Relaxed surfaces of CdP2 (Pna21)

Miller indices refer to the conventional cell with roughly a = 9.9 Å, b = 5.4 Å, c = 5.2 Å. A slab's termination, or an adsorbate's site, needn't be the most stable one. Unless it was free, the lattice is the bulk crystal's, which may come from another functional.

A (010) slab (8 Cd and 16 P atoms), relaxed in r2SCAN+rVV10 with the first 10 atoms held:
24
Lattice="5.1217 0 0 0 9.8206 0 0 0 24.8703" pbc="T T F"
P 0.791 3.732 10.506
Cd 2.555 8.311 10.723
P 4.356 4.969 11.409
P 4.356 0.059 11.641
Cd 2.555 3.401 12.327
P 0.791 8.642 12.544
P 3.352 1.179 13.183
Cd 5.116 6.42 13.4
P 1.795 9.762 14.085
P 1.795 4.851 14.318
P 0.269 8.749 7.259
P 3.807 0.368 7.73
Cd 0.179 6.468 8.363
P 1.836 9.647 8.532
P 1.879 4.639 8.836
Cd 0.029 1.523 9.632
P 3.273 6.033 9.86
Cd 5.013 1.287 15.218
P 3.4 6.052 15.325
P 0.735 3.686 15.782
Cd 2.987 8.451 16.074
P 4.426 4.946 16.907
Cd 2.847 2.82 17.039
P 3.867 0.548 17.379

A (010) slab (16 Cd and 32 P atoms), relaxed in r2SCAN+rVV10:
48
Lattice="9.8206 0 0 0 10.2433 0 0 0 24.855" pbc="T T F"
P 4.814 2.967 7.061
P 5.279 9.248 7.235
Cd 2.513 1.592 7.538
P 6.019 7.218 7.69
P 5.944 1.385 8.148
Cd 1.27 3.952 8.286
P 3.504 9.581 8.531
P 3.932 4.323 8.561
Cd 8.109 2.271 9.119
Cd 8.08 7.541 9.061
P 5.106 6.053 9.384
P 0.165 0.642 9.654
P 9.794 5.734 9.716
P 4.699 0.686 9.812
Cd 3.297 7.633 10.287
Cd 3.351 2.718 10.571
P 8.468 4.259 10.729
P 8.626 9.441 10.679
P 1.074 1.758 11.296
P 1.124 6.756 11.275
Cd 6.283 5.189 11.594
Cd 6.325 10.09 11.642
P 9.746 8.387 12.199
P 9.56 3.214 12.274
P 4.649 8.335 12.513
P 4.836 3.265 12.588
Cd 1.414 4.968 13.145
Cd 1.372 0.068 13.193
P 6.035 1.634 13.513
P 5.984 6.879 13.491
P 3.716 4.32 14.108
P 3.558 9.38 14.058
Cd 8.261 7.84 14.216
Cd 8.207 2.512 14.5
P 9.609 5.807 14.975
P 4.884 0.612 15.071
P 5.076 5.764 15.133
P 0.195 0.932 15.403
Cd 3.17 2.419 15.726
Cd 3.199 7.393 15.668
P 8.842 9.444 16.226
P 8.415 4.46 16.256
Cd 6.181 9.074 16.501
P 1.034 6.506 16.639
P 1.109 2.096 17.097
Cd 7.423 6.713 17.249
P 0.369 4.127 17.552
P 9.724 8.088 17.726

A (010) slab (12 Cd and 24 P atoms), relaxed in r2SCAN+rVV10 with the first 17 atoms held:
36
Lattice="5.1217 0 0 0 9.8206 0 0 0 30.2242" pbc="T T F"
P 4.356 0.059 11.641
Cd 2.555 3.401 12.327
P 0.791 8.642 12.544
P 3.352 1.179 13.183
Cd 5.116 6.42 13.4
P 1.795 9.762 14.085
P 1.795 4.851 14.318
Cd 5.116 1.51 15.003
P 3.352 6.089 15.221
P 0.791 3.732 15.86
Cd 2.555 8.311 16.077
P 4.356 4.969 16.762
P 4.356 0.059 16.995
Cd 2.555 3.401 17.68
P 0.791 8.642 17.898
P 3.352 1.179 18.537
Cd 5.116 6.42 18.754
P 0.273 8.768 7.224
P 3.802 0.374 7.722
Cd 0.193 6.496 8.323
P 1.844 9.627 8.528
P 1.901 4.666 8.775
Cd 0.045 1.514 9.61
P 3.295 6.041 9.825
P 0.829 3.738 10.43
Cd 2.553 8.283 10.727
P 4.367 4.969 11.369
P 1.811 9.72 19.461
P 1.873 4.921 19.687
Cd 5.048 1.292 20.551
P 3.464 6.088 20.724
P 0.781 3.71 21.1
Cd 3.051 8.483 21.45
P 4.498 4.946 22.279
Cd 2.882 2.856 22.386
P 3.908 0.596 22.737
